Relaxed crystal structures

TiSn7O16 (Immm), relaxed in r2SCANh:
{"group": "Immm", "cell": {"a": 6.676, "b": 6.685, "c": 12.642}, "sites": [["Ti", "2a", 0, 0, 0], ["Sn", "2c", 0.5, 0.5, 0], ["Sn", "4i", 0, 0, 0.2475], ["Sn", "4j", 0.5, 0, 0.1237], ["Sn", "4j", 0.5, 0, 0.3757], ["O", "4e", 0.2988, 0, 0], ["O", "4f", 0.1956, 0.5, 0], ["O", "8l", 0, 0.1905, 0.1189], ["O", "8l", 0, 0.1945, 0.374], ["O", "8m", 0.3057, 0, 0.25]]}

TiO2 (P42/mnm), relaxed in r2SCANh:
{"group": "P4_2/mnm", "cell": {"a": 4.581, "c": 2.947}, "sites": [["Ti", "2a", 0, 0, 0], ["O", "4f", 0.3048, 0.3048, 0]]}

TiO2 (P21/c), relaxed in r2SCANh:
{"group": "P2_1/c", "cell": {"a": 4.791, "b": 4.85, "c": 5.025, "beta": 99.85}, "sites": [["Ti", "4e", 0.2767, 0.0543, 0.2143], ["O", "4e", 0.0636, 0.3217, 0.353], ["O", "4e", 0.4468, 0.7579, 0.4629]]}

PbTiO3 (R3m), relaxed in r2SCANh:
{"group": "R3m", "cell": {"a": 5.573, "c": 6.938}, "sites": [["Pb", "3a", 0, 0, 0], ["Ti", "3a", 0, 0, 0.4792], ["O", "9b", 0.1649, 0.8351, 0.2737]]}

TiO2 (Pbcn), relaxed in r2SCANh:
{"group": "Pbcn", "cell": {"a": 4.532, "b": 5.492, "c": 4.88}, "sites": [["Ti", "4c", 0, 0.1755, 0.25], ["O", "8d", 0.2713, 0.382, 0.4192]]}

Bi4Ti3O12 (Aea2), relaxed in r2SCANh:
{"group": "Aea2", "cell": {"a": 5.411, "b": 32.926, "c": 5.468}, "sites": [["Bi", "8b", 1, 0.0662, 0], ["Bi", "8b", 0.0233, 0.2115, -0.0233], ["Ti", "4a", 0, 0, 0.547], ["Ti", "8b", 1.0015, 0.3725, 0.052], ["O", "8b", 0.2552, 0.0088, 0.3346], ["O", "8b", 0.2372, 0.2498, 0.2573], ["O", "8b", 0.0676, 0.4416, 0.0984], ["O", "8b", 0.9431, 0.32, 0.0621], ["O", "8b", 0.2293, 0.11, 0.3029], ["O", "8b", 0.2919, 0.877, 0.3611]]}

Ti2PoO6 (Pnma), relaxed in r2SCANh:
{"group": "Pnma", "cell": {"a": 10.893, "b": 7.431, "c": 5.111}, "sites": [["Po", "4c", 0.0442, 0.25, 0.575], ["Ti", "8d", 0.1456, 0.9921, 0.0442], ["O", "8d", 0.9716, 0.0296, 0.2417], ["O", "8d", 0.2119, 0.0661, 0.3798], ["O", "4c", 0.1428, 0.25, 0.9348], ["O", "4c", 0.8844, 0.25, -0.1756]]}

TiPoO4 (C2/c), relaxed in r2SCANh:
{"group": "I2/a", "cell": {"a": 4.936, "b": 10.791, "c": 5.338, "beta": 97.69}, "sites": [["Po", "4e", 0.25, 0.6433, 0], ["Ti", "4e", 0.25, 0.0842, 0], ["O", "8f", 0.0078, 0.0302, 0.2314], ["O", "8f", 0.5029, 0.2094, 0.144]]}

Ti3SnPo4O16 (C2), relaxed in r2SCANh:
{"group": "C2", "cell": {"a": 6.849, "b": 10.84, "c": 7.771, "beta": 94.05}, "sites": [["Sn", "2a", 0, 0.0854, 0], ["Ti", "2b", 0, 0.5885, 0.5], ["Ti", "4c", 0.2631, 0.9115, 0.2573], ["Po", "2a", 0, 0.6444, 0], ["Po", "2b", 0, 0.1403, 0.5], ["Po", "4c", 0.2599, 0.3602, 0.2478], ["O", "4c", 1.0029, 0.0287, 0.7517], ["O", "4c", 0.4946, 0.0311, 0.2652], ["O", "4c", 0.2479, 0.967, 0.015], ["O", "4c", 0.7444, 0.9684, 0.5147], ["O", "4c", 0.2086, 0.2134, 0.0561], ["O", "4c", 0.6983, 0.2087, 0.5521], ["O", "4c", 0.95, 0.7926, 0.8047], ["O", "4c", 0.4482, 0.7895, 0.2995]]}

Ti2PoO6 (Pbcn), relaxed in r2SCANh:
{"group": "Pbcn", "cell": {"a": 14.371, "b": 5.48, "c": 5.155}, "sites": [["Po", "4c", 0, 0.2171, 0.75], ["Ti", "8d", 0.1722, 0.3306, 0.311], ["O", "8d", 0.0834, 0.0926, 0.414], ["O", "8d", 0.0954, 0.4301, 0.0282], ["O", "8d", 0.2595, 0.1327, 0.1508]]}

Ti2PoO6 (C2/c), relaxed in r2SCANh:
{"group": "C2/c", "cell": {"a": 15.72, "b": 4.816, "c": 5.445, "beta": 90.53}, "sites": [["Po", "4e", 0, 0.2244, 0.25], ["Ti", "8f", 0.3238, 0.2261, 0.3112], ["O", "8f", 0.4321, 0.4147, 0.4128], ["O", "8f", 0.3769, 0.0367, 0.0695], ["O", "8f", 0.2204, 0.0431, 0.36]]}

Ti2PoO6 (C2/m), relaxed in r2SCANh:
{"group": "C2/m", "cell": {"a": 9.807, "b": 3.701, "c": 6.865, "beta": 117.21}, "sites": [["Ti", "4i", 0.1751, 0, 0.6085], ["Po", "2a", 0, 0, 0], ["O", "4i", 0.0189, 0, 0.6903], ["O", "4i", 0.284, 0, 0.4089], ["O", "4i", 0.3467, 0, 0.8908]]}

Ti2PoO6 (C2), relaxed in r2SCANh:
{"group": "C2", "cell": {"a": 9.752, "b": 3.751, "c": 6.866, "beta": 116.42}, "sites": [["Po", "2a", 0, 0.06, 0], ["Ti", "4c", 0.174, -0.0146, 0.604], ["O", "4c", 0.0175, -0.0025, 0.689], ["O", "4c", 0.2887, 0.9811, 0.4144], ["O", "4c", 0.3428, 0.969, 0.8877]]}

Ti2PoO6 (P-1), relaxed in r2SCANh:
{"group": "P-1", "cell": {"a": 5.2, "b": 6.655, "c": 7.419, "alpha": 106.28, "beta": 110.4, "gamma": 98.82}, "sites": [["Ti", "2i", 0.2399, 0.3865, 0.0262], ["Ti", "2i", 0.2447, 0.4013, 0.5418], ["Po", "2i", 0.4913, 0.0018, 0.2532], ["O", "2i", 0.1473, 0.6923, 0.5688], ["O", "2i", 0.1611, 0.6885, 0.0963], ["O", "2i", 0.2862, 0.1066, 0.9258], ["O", "2i", 0.3209, 0.1227, 0.5247], ["O", "2i", 0.3312, 0.3874, 0.3066], ["O", "2i", 0.3366, 0.4566, 0.8226]]}
